Relaxed structures from a DFT study of B at the coincidence interface of Mo(110) with TiN(001)

They can include metastable forms and reference structures, such as a clean host or a free molecule. Learned potentials proposed many of the starting structures, and made any amorphous part.

A periodic cell (BMo69N40Ti40), relaxed in r2SCAN with the first 32 atoms held:
150
Lattice="8.1857 0 0 1.819 10.29 0 0 0 22.2019" pbc="T T T"
N 4.09 0.006 18.455
N 6.087 2.063 18.514
N 3.911 8.24 18.514
N 8.182 0.006 18.633
Ti 6.169 0.065 18.627
Ti 4.034 2.012 18.583
Ti 6.021 4.099 18.626
Ti 3.978 6.204 18.626
Ti 5.964 8.291 18.583
Ti 3.829 10.238 18.627
N 2.019 2.012 18.674
Ti 8.172 2.114 18.725
N 4.009 4.093 18.707
N 8.087 4.115 18.713
Ti 1.993 4.153 18.685
N 1.911 6.188 18.713
N 5.989 6.21 18.707
Ti 8.005 6.15 18.685
Ti 1.826 8.189 18.725
N 7.979 8.291 18.674
Mo 4.085 3.926 20.912
Mo 5.914 6.377 20.912
Mo 2.296 1.406 21.02
Mo 7.702 8.897 21.02
Mo 7.676 1.219 21.227
Mo 5.025 1.287 21.184
Mo 6.89 3.856 21.203
Mo 3.109 6.447 21.203
Mo 4.973 9.016 21.184
Mo 2.322 9.084 21.227
Mo 1.296 3.853 21.275
Mo 8.702 6.45 21.275
Mo 3.168 2.58 1.121
Mo 5.872 2.554 1.107
Mo 4.991 5.125 1.107
Mo 4.11 7.695 1.106
Mo 6.813 7.67 1.12
Mo 5.902 10.269 1.072
Mo 1.362 0.018 1.169
Mo 0.448 2.526 1.179
Mo 2.293 5.12 1.159
Mo 7.687 5.133 1.163
Mo 9.533 7.72 1.183
Mo 8.62 10.226 1.162
Mo 2.276 1.233 3.361
Mo 4.981 1.242 3.365
Mo 7.702 1.241 3.375
Mo 1.344 3.812 3.382
Mo 4.077 3.819 3.369
Mo 6.792 3.819 3.374
Mo 3.168 6.385 3.381
Mo 5.885 6.386 3.376
Mo 8.618 6.388 3.39
Mo 4.993 8.949 3.371
Mo 2.266 8.954 3.379
Mo 7.698 8.954 3.371
Mo 0.444 2.485 5.569
Mo 3.169 2.511 5.614
Mo 5.874 2.495 5.571
Mo 2.237 5.08 5.606
Mo 4.972 5.08 5.628
Mo 7.703 5.076 5.616
Mo 4.064 7.642 5.599
Mo 6.792 7.63 5.638
Mo 9.497 7.638 5.619
Mo 3.16 10.209 5.589
Mo 5.89 10.214 5.581
Mo 8.605 10.202 5.604
Mo 6.862 3.748 7.748
Mo 7.699 1.144 7.772
Mo 2.269 1.192 7.794
Mo 1.337 3.701 7.81
Mo 3.032 6.318 7.799
Mo 2.229 8.93 7.836
Mo 4.93 8.884 7.833
Mo 7.675 8.889 7.827
Mo 4.983 1.223 7.871
Mo 4.079 3.812 7.864
Mo 5.874 6.341 7.864
Mo 8.579 6.305 8.006
B 8.081 4.488 9.576
Mo 6.39 0.094 9.967
Mo 3.698 2.116 9.989
Mo 8.397 2.232 9.977
Mo 5.797 4.168 10.04
Mo 1.613 7.891 10.03
Mo 6.194 8.234 10.014
Mo 3.609 10.082 9.974
Mo 2.077 4.646 10.077
Mo 4.228 6.342 10.092
Ti 8.1 4.231 11.938
Ti 4.091 0.038 12.011
Ti 8.185 0.031 12.103
Ti 1.998 2.124 12.108
Ti 6.09 2.111 12.063
N 2.038 0.037 12.169
N 6.149 0.06 12.158
N 4.033 2.096 12.17
N 8.148 2.134 12.161
N 1.96 4.195 12.213
Ti 4.006 4.182 12.166
N 6.07 4.157 12.191
Ti 1.904 6.239 12.246
N 3.99 6.234 12.248
Ti 6.07 6.21 12.235
N 1.861 8.268 12.206
Ti 3.922 8.27 12.156
N 5.981 8.281 12.197
Ti 8.008 8.267 12.185
N 8.055 6.228 12.329
N 4.094 0.039 14.231
N 6.096 2.097 14.248
Ti 2.044 0.035 14.264
N 8.185 0.047 14.276
Ti 6.141 0.055 14.265
N 1.998 2.097 14.292
Ti 4.043 2.087 14.268
Ti 8.144 2.111 14.261
Ti 6.064 4.142 14.312
Ti 1.95 4.153 14.323
N 4.007 4.15 14.325
N 8.099 4.153 14.334
Ti 3.966 6.212 14.331
Ti 1.862 8.275 14.32
N 3.918 8.271 14.293
Ti 5.966 8.279 14.301
N 8.01 8.275 14.329
N 1.919 6.211 14.367
N 6.01 6.209 14.351
Ti 8.059 6.203 14.4
N 2.042 0.024 16.438
Ti 4.09 0.027 16.439
N 6.141 0.026 16.437
N 4.046 2.077 16.436
Ti 8.185 0.027 16.479
Ti 1.989 2.072 16.497
Ti 6.104 2.072 16.45
N 8.141 2.077 16.467
N 1.952 4.133 16.514
Ti 3.997 4.127 16.519
N 6.053 4.136 16.483
Ti 8.104 4.122 16.521
Ti 1.903 6.202 16.506
N 3.955 6.193 16.493
Ti 6.008 6.198 16.518
N 8.052 6.196 16.549
N 1.861 8.261 16.493
Ti 3.902 8.265 16.453
N 5.958 8.258 16.453
Ti 8.014 8.267 16.501

A periodic cell (Mo70N40Ti40), relaxed in r2SCAN with the first 32 atoms held:
150
Lattice="8.1857 0 0 1.819 10.29 0 0 0 22.2019" pbc="T T T"
N 4.09 0.006 18.455
N 6.087 2.063 18.514
N 3.911 8.24 18.514
N 8.182 0.006 18.633
Ti 6.169 0.065 18.627
Ti 4.034 2.012 18.583
Ti 6.021 4.099 18.626
Ti 3.978 6.204 18.626
Ti 5.964 8.291 18.583
Ti 3.829 10.238 18.627
N 2.019 2.012 18.674
Ti 8.172 2.114 18.725
N 4.009 4.093 18.707
N 8.087 4.115 18.713
Ti 1.993 4.153 18.685
N 1.911 6.188 18.713
N 5.989 6.21 18.707
Ti 8.005 6.15 18.685
Ti 1.826 8.189 18.725
N 7.979 8.291 18.674
Mo 4.085 3.926 20.912
Mo 5.914 6.377 20.912
Mo 2.296 1.406 21.02
Mo 7.702 8.897 21.02
Mo 7.676 1.219 21.227
Mo 5.025 1.287 21.184
Mo 6.89 3.856 21.203
Mo 3.109 6.447 21.203
Mo 4.973 9.016 21.184
Mo 2.322 9.084 21.227
Mo 1.296 3.853 21.275
Mo 8.702 6.45 21.275
Mo 4.091 0.008 1.07
Mo 3.178 2.606 1.116
Mo 5.881 2.582 1.103
Mo 5 5.151 1.099
Mo 4.118 7.724 1.103
Mo 6.821 7.699 1.116
Mo 1.37 0.048 1.163
Mo 0.459 2.555 1.176
Mo 2.303 5.146 1.155
Mo 7.697 5.16 1.155
Mo 9.542 7.751 1.176
Mo 8.629 10.257 1.162
Mo 2.288 1.29 3.36
Mo 4.995 1.296 3.362
Mo 7.718 1.296 3.377
Mo 1.362 3.863 3.371
Mo 4.099 3.866 3.361
Mo 6.811 3.868 3.364
Mo 3.189 6.438 3.364
Mo 5.902 6.442 3.361
Mo 8.638 6.443 3.371
Mo 2.283 9.011 3.377
Mo 5.005 9.009 3.362
Mo 7.712 9.017 3.36
Mo 1.37 0.011 5.596
Mo 4.091 0.009 5.579
Mo 6.811 0.007 5.596
Mo 0.463 2.577 5.579
Mo 3.188 2.587 5.606
Mo 5.905 2.582 5.583
Mo 2.278 5.156 5.582
Mo 5.001 5.154 5.603
Mo 7.723 5.153 5.582
Mo 4.097 7.726 5.582
Mo 6.813 7.72 5.606
Mo 9.539 7.731 5.58
Mo 2.293 1.298 7.798
Mo 7.735 1.273 7.808
Mo 1.345 3.837 7.807
Mo 4.095 3.896 7.833
Mo 6.892 3.879 7.78
Mo 3.11 6.431 7.78
Mo 5.905 6.411 7.832
Mo 8.655 6.476 7.811
Mo 2.266 9.038 7.807
Mo 7.708 9.012 7.798
Mo 5.033 1.345 7.855
Mo 4.966 8.966 7.855
Mo 6.4 0.151 9.963
Mo 3.738 2.033 10.035
Mo 8.366 2.439 9.998
Mo 1.644 7.862 9.996
Mo 6.272 8.265 10.029
Mo 3.609 10.153 9.965
Mo 5.73 4.023 10.077
Mo 2.209 4.504 10.09
Mo 7.803 5.782 10.087
Mo 4.272 6.266 10.076
Ti 4.092 0.003 12.052
Ti 8.185 0.004 12.095
Ti 1.999 2.08 12.123
Ti 6.091 2.056 12.125
Ti 3.913 8.242 12.122
Ti 8.005 8.218 12.12
N 2.031 0 12.169
N 6.154 0.007 12.168
N 4.03 2.048 12.205
N 8.15 2.073 12.187
Ti 3.996 4.131 12.207
Ti 8.1 4.112 12.191
Ti 1.903 6.187 12.189
Ti 6.008 6.167 12.204
N 1.853 8.226 12.188
N 5.974 8.249 12.202
N 1.962 4.138 12.266
N 6.039 4.095 12.251
N 3.965 6.202 12.251
N 8.041 6.16 12.264
N 4.092 0.004 14.242
Ti 2.039 -0.001 14.274
Ti 6.144 0.009 14.274
N 8.184 0.004 14.28
Ti 4.04 2.048 14.296
N 1.997 2.062 14.312
N 6.094 2.058 14.281
Ti 8.144 2.062 14.297
Ti 6.04 4.107 14.343
Ti 3.96 6.193 14.343
Ti 1.857 8.237 14.295
N 3.909 8.241 14.281
N 8.004 8.237 14.31
Ti 5.961 8.251 14.294
Ti 1.96 4.126 14.357
N 3.999 4.12 14.354
N 8.092 4.12 14.351
N 1.909 6.179 14.351
N 6.002 6.179 14.353
Ti 8.041 6.174 14.357
N 2.04 0.007 16.443
Ti 4.09 0.006 16.439
N 6.14 0.005 16.443
N 4.043 2.06 16.45
N 5.956 8.241 16.449
Ti 8.184 0.006 16.483
Ti 1.988 2.054 16.509
Ti 6.102 2.053 16.456
N 8.141 2.058 16.482
N 1.95 4.119 16.528
Ti 3.993 4.116 16.53
N 6.049 4.122 16.496
Ti 8.1 4.11 16.509
Ti 1.899 6.191 16.51
N 3.951 6.18 16.495
Ti 6.007 6.187 16.53
N 8.05 6.183 16.527
N 1.858 8.243 16.482
Ti 3.897 8.249 16.456
Ti 8.012 8.248 16.509

A slab (BMo70N40Ti40), relaxed in r2SCAN with the first 32 atoms held:
151
Lattice="8.1857 0 0 1.819 10.29 0 0 0 33.25" pbc="T T F"
N 4.089 0.005 12.863
N 6.086 2.062 12.922
N 3.911 8.238 12.922
N 8.182 0.005 13.041
Ti 6.168 0.064 13.035
Ti 4.034 2.011 12.991
Ti 6.02 4.098 13.034
Ti 3.977 6.202 13.034
Ti 5.963 8.289 12.991
Ti 3.829 10.236 13.035
N 2.019 2.01 13.082
Ti 8.172 2.113 13.133
N 4.009 4.092 13.115
N 8.086 4.113 13.121
Ti 1.993 4.152 13.093
Ti 8.005 6.148 13.093
N 1.911 6.187 13.121
N 5.988 6.208 13.115
Ti 1.825 8.187 13.133
N 7.979 8.29 13.082
Mo 4.084 3.924 15.32
Mo 5.913 6.376 15.32
Mo 2.296 1.404 15.428
Mo 7.701 8.896 15.428
Mo 7.676 1.217 15.636
Mo 5.024 1.285 15.592
Mo 6.889 3.854 15.612
Mo 3.108 6.446 15.612
Mo 4.973 9.015 15.592
Mo 2.321 9.083 15.636
Mo 1.295 3.851 15.683
Mo 8.702 6.449 15.683
N 2.042 0.005 6.499
N 6.136 0.005 6.499
N 4.043 2.067 6.505
N 8.138 2.067 6.509
N 1.952 4.123 6.532
N 6.045 4.124 6.524
N 3.952 6.176 6.524
N 8.045 6.177 6.532
N 1.859 8.233 6.509
N 5.954 8.233 6.505
Ti 4.089 0.005 6.669
Ti 8.182 0.005 6.69
Ti 1.997 2.068 6.703
Ti 6.091 2.07 6.686
Ti 3.998 4.125 6.713
Ti 8.091 4.125 6.714
Ti 1.906 6.175 6.714
Ti 5.999 6.176 6.713
Ti 3.906 8.231 6.685
Ti 8 8.232 6.703
Ti 2.038 0.005 8.714
N 4.089 0.005 8.677
Ti 6.14 0.005 8.714
N 8.182 0.005 8.716
N 1.997 2.065 8.735
Ti 4.042 2.066 8.722
N 6.092 2.065 8.701
Ti 8.14 2.064 8.722
Ti 1.952 4.121 8.746
Ti 6.044 4.125 8.74
N 8.092 4.122 8.747
N 1.906 6.178 8.747
Ti 3.953 6.175 8.739
Ti 8.045 6.179 8.747
Ti 1.857 8.236 8.722
N 3.905 8.235 8.701
Ti 5.955 8.234 8.722
N 8.001 8.235 8.735
N 3.998 4.122 8.752
N 6 6.178 8.752
Ti 4.089 0.005 10.83
Ti 6.102 2.06 10.843
Ti 3.895 8.24 10.843
N 2.038 0.005 10.872
N 6.14 0.005 10.872
Ti 8.182 0.005 10.861
Ti 1.989 2.057 10.879
N 4.042 2.064 10.872
N 8.141 2.062 10.905
N 1.951 4.12 10.932
Ti 3.994 4.117 10.909
N 6.047 4.125 10.903
Ti 8.098 4.114 10.885
Ti 1.899 6.187 10.885
N 3.951 6.176 10.903
Ti 6.003 6.183 10.908
N 8.047 6.18 10.932
N 1.856 8.238 10.904
N 5.956 8.236 10.872
Ti 8.008 8.243 10.879
Mo 4.091 0.007 17.675
Mo 3.178 2.604 17.726
Mo 5.881 2.583 17.714
Mo 5.002 5.152 17.712
Mo 4.119 7.721 17.713
Mo 6.824 7.702 17.727
Mo 1.369 0.048 17.776
Mo 0.461 2.555 17.792
Mo 2.305 5.144 17.767
Mo 7.698 5.159 17.766
Mo 9.541 7.751 17.79
Mo 8.632 10.258 17.776
Mo 2.3 1.285 19.977
Mo 4.999 1.302 19.973
Mo 7.716 1.292 19.985
Mo 1.361 3.861 19.983
Mo 4.099 3.868 19.976
Mo 6.819 3.869 19.977
Mo 3.188 6.439 19.974
Mo 5.903 6.44 19.971
Mo 8.645 6.445 19.975
Mo 2.292 9.017 19.984
Mo 5.001 9.01 19.972
Mo 7.705 9.021 19.973
Mo 1.363 0.015 22.218
Mo 4.091 0.012 22.236
Mo 6.828 0.018 22.197
Mo 0.476 2.581 22.206
Mo 3.185 2.59 22.218
Mo 5.897 2.576 22.194
Mo 7.724 5.146 22.199
Mo 2.279 5.166 22.2
Mo 4.999 5.153 22.202
Mo 4.11 7.739 22.2
Mo 6.818 7.71 22.197
Mo 9.545 7.723 22.198
Mo 7.691 1.322 24.425
Mo 1.349 3.871 24.43
Mo 4.112 3.867 24.449
Mo 6.832 3.873 24.387
Mo 3.17 6.446 24.392
Mo 5.89 6.448 24.45
Mo 8.652 6.443 24.442
Mo 7.753 9.008 24.376
Mo 2.276 1.279 24.484
Mo 4.999 1.309 24.482
Mo 2.313 9.009 24.456
Mo 5.026 8.999 24.471
B 6.354 10.017 26.03
Mo 3.055 2.589 26.536
Mo 9.532 7.723 26.506
Mo 6.868 7.852 26.51
Mo 8.636 10.249 26.494
Mo 1.181 0.163 26.567
Mo 0.459 2.598 26.553
Mo 2.325 5.113 26.568
Mo 7.695 5.194 26.571
Mo 5.443 4.061 26.764
Mo 4.596 6.295 26.772

A slab (BMo70N40Ti40), relaxed in r2SCAN with the first 32 atoms held:
151
Lattice="8.1857 0 0 1.819 10.29 0 0 0 33.25" pbc="T T F"
N 4.089 0.005 12.863
N 6.086 2.062 12.922
N 3.911 8.238 12.922
N 8.182 0.005 13.041
Ti 6.168 0.064 13.035
Ti 4.034 2.011 12.991
Ti 6.02 4.098 13.034
Ti 3.977 6.202 13.034
Ti 5.963 8.289 12.991
Ti 3.829 10.236 13.035
N 2.019 2.01 13.082
Ti 8.172 2.113 13.133
N 4.009 4.092 13.115
N 8.086 4.113 13.121
Ti 1.993 4.152 13.093
Ti 8.005 6.148 13.093
N 1.911 6.187 13.121
N 5.988 6.208 13.115
Ti 1.825 8.187 13.133
N 7.979 8.29 13.082
Mo 4.084 3.924 15.32
Mo 5.913 6.376 15.32
Mo 2.296 1.404 15.428
Mo 7.701 8.896 15.428
Mo 7.676 1.217 15.636
Mo 5.024 1.285 15.592
Mo 6.889 3.854 15.612
Mo 3.108 6.446 15.612
Mo 4.973 9.015 15.592
Mo 2.321 9.083 15.636
Mo 1.295 3.851 15.683
Mo 8.702 6.449 15.683
N 2.042 0.005 6.498
N 6.136 0.005 6.498
N 4.043 2.067 6.505
N 8.138 2.067 6.509
N 1.952 4.123 6.532
N 6.045 4.124 6.524
N 3.952 6.176 6.524
N 8.045 6.177 6.532
N 1.859 8.233 6.509
N 5.954 8.233 6.505
Ti 4.089 0.005 6.669
Ti 8.182 0.005 6.69
Ti 1.997 2.068 6.703
Ti 6.091 2.07 6.685
Ti 3.998 4.125 6.712
Ti 8.091 4.125 6.714
Ti 1.906 6.175 6.714
Ti 5.999 6.176 6.712
Ti 3.906 8.231 6.685
Ti 8 8.232 6.703
Ti 2.038 0.005 8.713
N 4.089 0.005 8.676
Ti 6.14 0.005 8.713
N 8.182 0.005 8.716
N 1.997 2.065 8.735
Ti 4.042 2.066 8.722
N 6.092 2.065 8.701
Ti 8.14 2.064 8.722
Ti 1.953 4.121 8.746
Ti 6.044 4.125 8.739
N 8.092 4.122 8.747
N 1.906 6.178 8.747
Ti 3.953 6.175 8.739
Ti 8.045 6.179 8.746
Ti 1.857 8.236 8.722
N 3.906 8.235 8.701
Ti 5.956 8.234 8.722
N 8.001 8.235 8.735
N 3.998 4.122 8.752
N 6 6.178 8.752
Ti 4.089 0.005 10.83
Ti 6.102 2.06 10.843
Ti 3.895 8.24 10.843
N 2.038 0.005 10.872
N 6.14 0.005 10.872
Ti 8.182 0.005 10.861
Ti 1.989 2.057 10.879
N 4.042 2.064 10.872
N 8.141 2.062 10.905
N 1.951 4.12 10.932
Ti 3.994 4.117 10.908
N 6.047 4.125 10.903
Ti 8.098 4.114 10.885
Ti 1.9 6.186 10.885
N 3.951 6.176 10.903
Ti 6.003 6.183 10.908
N 8.047 6.18 10.932
N 1.856 8.238 10.904
N 5.956 8.236 10.872
Ti 8.008 8.243 10.879
Mo 4.087 0.004 17.676
Mo 3.175 2.604 17.729
Mo 5.878 2.581 17.711
Mo 4.998 5.151 17.712
Mo 4.115 7.716 17.712
Mo 6.819 7.697 17.726
Mo 1.365 0.044 17.777
Mo 0.457 2.552 17.785
Mo 2.301 5.142 17.771
Mo 7.696 5.155 17.774
Mo 9.537 7.747 17.788
Mo 8.629 10.254 17.777
Mo 2.287 1.287 19.97
Mo 4.989 1.292 19.974
Mo 7.707 1.293 19.982
Mo 1.357 3.861 19.989
Mo 4.101 3.855 19.974
Mo 6.814 3.868 19.969
Mo 3.178 6.433 19.971
Mo 5.892 6.439 19.976
Mo 8.636 6.441 19.979
Mo 2.286 9.004 19.983
Mo 4.999 9.006 19.969
Mo 7.705 9.01 19.967
Mo 1.36 0.004 22.207
Mo 4.082 0.005 22.216
Mo 0.456 2.581 22.196
Mo 3.174 2.575 22.213
Mo 5.891 2.563 22.212
Mo 4.994 5.147 22.205
Mo 7.712 5.144 22.194
Mo 2.278 5.15 22.202
Mo 4.095 7.734 22.217
Mo 6.815 7.725 22.208
Mo 9.537 7.717 22.21
Mo 8.632 10.286 22.191
Mo 7.736 1.288 24.381
Mo 1.337 3.867 24.424
Mo 6.812 3.861 24.438
Mo 3.18 6.429 24.445
Mo 5.903 6.442 24.445
Mo 8.632 6.437 24.444
Mo 2.267 8.998 24.44
Mo 7.695 9.036 24.449
Mo 2.29 1.285 24.466
Mo 5.017 1.295 24.457
Mo 4.097 3.848 24.479
Mo 4.991 9.027 24.468
B 6.327 2.272 26.06
Mo 1.223 0.042 26.544
Mo 6.911 0.074 26.504
Mo 8.613 2.58 26.545
Mo 3.064 2.7 26.542
Mo 4.995 5.174 26.534
Mo 7.713 5.189 26.545
Mo 4.063 7.643 26.535
Mo 6.811 7.681 26.527
Mo 2.272 5.082 26.579
Mo 9.504 7.721 26.55

A slab (BMo70N40Ti40), relaxed in r2SCAN with the first 32 atoms held:
151
Lattice="8.1857 0 0 1.819 10.29 0 0 0 33.25" pbc="T T F"
N 4.089 0.005 12.863
N 6.086 2.062 12.922
N 3.911 8.238 12.922
N 8.182 0.005 13.041
Ti 6.168 0.064 13.035
Ti 4.034 2.011 12.991
Ti 6.02 4.098 13.034
Ti 3.977 6.202 13.034
Ti 5.963 8.289 12.991
Ti 3.829 10.236 13.035
N 2.019 2.01 13.082
Ti 8.172 2.113 13.133
N 4.009 4.092 13.115
N 8.086 4.113 13.121
Ti 1.993 4.152 13.093
Ti 8.005 6.148 13.093
N 1.911 6.187 13.121
N 5.988 6.208 13.115
Ti 1.825 8.187 13.133
N 7.979 8.29 13.082
Mo 4.084 3.924 15.32
Mo 5.913 6.376 15.32
Mo 2.296 1.404 15.428
Mo 7.701 8.896 15.428
Mo 7.676 1.217 15.636
Mo 5.024 1.285 15.592
Mo 6.889 3.854 15.612
Mo 3.108 6.446 15.612
Mo 4.973 9.015 15.592
Mo 2.321 9.083 15.636
Mo 1.295 3.851 15.683
Mo 8.702 6.449 15.683
N 2.042 0.005 6.498
N 6.136 0.005 6.498
N 4.043 2.067 6.505
N 8.138 2.067 6.509
N 1.952 4.123 6.532
N 6.045 4.124 6.524
N 3.952 6.176 6.524
N 8.045 6.177 6.532
N 1.859 8.233 6.509
N 5.954 8.233 6.505
Ti 4.089 0.005 6.669
Ti 8.182 0.005 6.69
Ti 1.997 2.068 6.703
Ti 6.091 2.07 6.685
Ti 3.998 4.125 6.713
Ti 8.091 4.125 6.714
Ti 1.907 6.175 6.714
Ti 5.999 6.176 6.713
Ti 3.906 8.231 6.685
Ti 8 8.232 6.703
Ti 2.038 0.005 8.713
N 4.089 0.005 8.676
Ti 6.14 0.005 8.713
N 8.182 0.005 8.716
N 1.997 2.065 8.735
Ti 4.042 2.066 8.722
N 6.092 2.065 8.701
Ti 8.14 2.064 8.722
Ti 1.952 4.121 8.746
Ti 6.044 4.125 8.739
N 8.092 4.122 8.747
N 1.906 6.178 8.747
Ti 3.953 6.175 8.739
Ti 8.045 6.179 8.746
Ti 1.857 8.236 8.722
N 3.906 8.235 8.701
Ti 5.956 8.235 8.722
N 8.001 8.235 8.735
N 3.998 4.122 8.752
N 6 6.178 8.752
Ti 4.089 0.005 10.831
Ti 6.102 2.06 10.843
Ti 3.895 8.24 10.843
N 2.038 0.005 10.872
N 6.14 0.005 10.872
Ti 8.182 0.005 10.861
Ti 1.989 2.057 10.879
N 4.042 2.064 10.872
N 8.141 2.062 10.905
N 1.951 4.12 10.932
Ti 3.994 4.117 10.908
N 6.047 4.125 10.903
Ti 8.098 4.114 10.885
Ti 1.899 6.187 10.886
N 3.951 6.176 10.903
Ti 6.003 6.183 10.909
N 8.047 6.18 10.932
N 1.856 8.238 10.904
N 5.955 8.236 10.872
Ti 8.008 8.243 10.879
Mo 4.086 0 17.675
Mo 3.174 2.599 17.725
Mo 5.878 2.576 17.717
Mo 4.995 5.145 17.712
Mo 4.113 7.712 17.712
Mo 6.818 7.691 17.73
Mo 1.364 0.041 17.777
Mo 0.458 2.548 17.791
Mo 2.297 5.137 17.769
Mo 7.693 5.153 17.769
Mo 9.536 7.742 17.789
Mo 8.628 10.249 17.774
Mo 2.288 1.276 19.972
Mo 4.994 1.29 19.963
Mo 7.71 1.283 19.986
Mo 1.352 3.852 19.98
Mo 4.086 3.857 19.976
Mo 6.81 3.861 19.97
Mo 3.179 6.428 19.976
Mo 5.892 6.431 19.969
Mo 8.64 6.426 19.986
Mo 2.283 8.998 19.983
Mo 4.993 8.999 19.974
Mo 7.703 9.003 19.97
Mo 0.455 2.568 22.204
Mo 3.172 2.564 22.206
Mo 5.892 2.562 22.192
Mo 4.994 5.142 22.209
Mo 7.714 5.135 22.209
Mo 2.275 5.151 22.22
Mo 4.084 7.713 22.218
Mo 6.809 7.702 22.192
Mo 9.54 7.711 22.211
Mo 3.169 10.281 22.213
Mo 5.892 10.273 22.21
Mo 8.635 10.288 22.192
Mo 4.99 1.276 24.436
Mo 7.7 1.283 24.422
Mo 1.356 3.844 24.446
Mo 4.082 3.858 24.445
Mo 6.808 3.852 24.445
Mo 8.631 6.415 24.443
Mo 7.732 8.996 24.382
Mo 2.277 1.264 24.479
Mo 3.168 6.44 24.47
Mo 5.875 6.452 24.451
Mo 2.287 8.991 24.467
Mo 5.013 9 24.457
B 6.321 9.978 26.06
Mo 1.244 0.111 26.536
Mo 3.173 2.588 26.532
Mo 5.891 2.605 26.545
Mo 2.242 5.059 26.536
Mo 4.989 5.095 26.529
Mo 9.402 7.746 26.546
Mo 6.906 7.777 26.507
Mo 8.607 10.286 26.541
Mo 0.449 2.497 26.578
Mo 7.682 5.134 26.552

A slab (Mo70N40Ti40), relaxed in r2SCAN with the first 32 atoms held:
150
Lattice="8.1857 0 0 1.819 10.29 0 0 0 33.25" pbc="T T F"
N 4.089 0.005 12.863
N 6.086 2.062 12.922
N 3.911 8.238 12.922
N 8.182 0.005 13.041
Ti 6.168 0.064 13.035
Ti 4.034 2.011 12.991
Ti 6.02 4.098 13.034
Ti 3.977 6.202 13.034
Ti 5.963 8.289 12.991
Ti 3.829 10.236 13.035
N 2.019 2.01 13.082
Ti 8.172 2.113 13.133
N 4.009 4.092 13.115
N 8.086 4.113 13.121
Ti 1.993 4.152 13.093
Ti 8.005 6.148 13.093
N 1.911 6.187 13.121
N 5.988 6.208 13.115
Ti 1.825 8.187 13.133
N 7.979 8.29 13.082
Mo 4.084 3.924 15.32
Mo 5.913 6.376 15.32
Mo 2.296 1.404 15.428
Mo 7.701 8.896 15.428
Mo 7.676 1.217 15.636
Mo 5.024 1.285 15.592
Mo 6.889 3.854 15.612
Mo 3.108 6.446 15.612
Mo 4.973 9.015 15.592
Mo 2.321 9.083 15.636
Mo 1.295 3.851 15.683
Mo 8.702 6.449 15.683
N 2.042 0.005 6.498
N 6.136 0.005 6.498
N 4.043 2.067 6.505
N 8.138 2.067 6.509
N 1.952 4.123 6.532
N 6.045 4.124 6.524
N 3.952 6.176 6.524
N 8.045 6.177 6.532
N 1.859 8.233 6.509
N 5.954 8.233 6.505
Ti 4.089 0.005 6.669
Ti 8.182 0.005 6.69
Ti 1.997 2.068 6.703
Ti 6.091 2.069 6.685
Ti 3.998 4.125 6.712
Ti 8.091 4.125 6.714
Ti 1.906 6.175 6.714
Ti 5.999 6.175 6.712
Ti 3.906 8.23 6.685
Ti 8 8.232 6.703
Ti 2.038 0.005 8.713
N 4.089 0.005 8.676
Ti 6.14 0.005 8.713
N 8.182 0.005 8.716
N 1.997 2.065 8.735
Ti 4.042 2.066 8.722
N 6.092 2.065 8.701
Ti 8.14 2.064 8.722
Ti 1.952 4.121 8.746
Ti 6.044 4.125 8.739
N 8.091 4.122 8.747
N 1.906 6.178 8.747
Ti 3.953 6.175 8.739
Ti 8.045 6.179 8.746
Ti 1.857 8.236 8.722
N 3.905 8.235 8.701
Ti 5.955 8.234 8.722
N 8 8.235 8.735
N 3.998 4.122 8.751
N 5.999 6.178 8.752
Ti 4.089 0.005 10.831
Ti 6.102 2.06 10.843
Ti 3.895 8.24 10.843
N 2.038 0.005 10.872
N 6.14 0.005 10.872
Ti 8.182 0.005 10.861
Ti 1.989 2.057 10.879
N 4.041 2.064 10.872
N 8.141 2.062 10.904
N 1.95 4.12 10.932
Ti 3.994 4.117 10.908
N 6.046 4.124 10.903
Ti 8.098 4.113 10.885
Ti 1.899 6.186 10.885
N 3.951 6.176 10.903
Ti 6.003 6.183 10.909
N 8.047 6.18 10.932
N 1.856 8.238 10.904
N 5.955 8.236 10.872
Ti 8.008 8.243 10.88
Mo 4.091 0.005 17.675
Mo 3.179 2.603 17.725
Mo 5.882 2.582 17.714
Mo 4.999 5.15 17.711
Mo 4.118 7.719 17.711
Mo 6.822 7.697 17.732
Mo 1.368 0.046 17.779
Mo 0.461 2.552 17.789
Mo 2.302 5.144 17.77
Mo 7.697 5.159 17.77
Mo 9.54 7.749 17.786
Mo 8.633 10.254 17.775
Mo 2.295 1.285 19.97
Mo 5 1.294 19.969
Mo 7.711 1.296 19.983
Mo 1.362 3.86 19.975
Mo 4.1 3.864 19.971
Mo 6.817 3.869 19.966
Mo 3.185 6.438 19.975
Mo 5.897 6.446 19.972
Mo 8.647 6.436 19.986
Mo 2.291 9.007 19.987
Mo 5.005 9.008 19.979
Mo 7.71 9.013 19.975
Mo 1.353 0.012 22.201
Mo 6.819 0.001 22.207
Mo 0.458 2.581 22.193
Mo 3.18 2.575 22.203
Mo 5.896 2.566 22.203
Mo 2.292 5.165 22.205
Mo 5.007 5.157 22.203
Mo 7.727 5.151 22.192
Mo 4.108 7.738 22.232
Mo 6.832 7.718 22.2
Mo 9.55 7.73 22.21
Mo 5.901 10.285 22.23
Mo 2.293 1.281 24.445
Mo 7.716 1.302 24.406
Mo 1.37 3.868 24.428
Mo 4.095 3.866 24.435
Mo 6.817 3.864 24.428
Mo 8.657 6.433 24.408
Mo 5.897 6.453 24.446
Mo 2.292 9.002 24.442
Mo 5.004 9.011 24.412
Mo 7.716 9.022 24.442
Mo 4.994 1.286 24.459
Mo 3.194 6.444 24.46
Mo 3.179 2.617 26.521
Mo 5.926 2.65 26.517
Mo 2.263 5.084 26.517
Mo 5.011 5.115 26.524
Mo 1.154 0.144 26.584
Mo 0.482 2.539 26.566
Mo 7.707 5.193 26.567
Mo 7.035 7.588 26.588
Mo 9.443 7.745 26.572
Mo 8.748 10.278 26.569
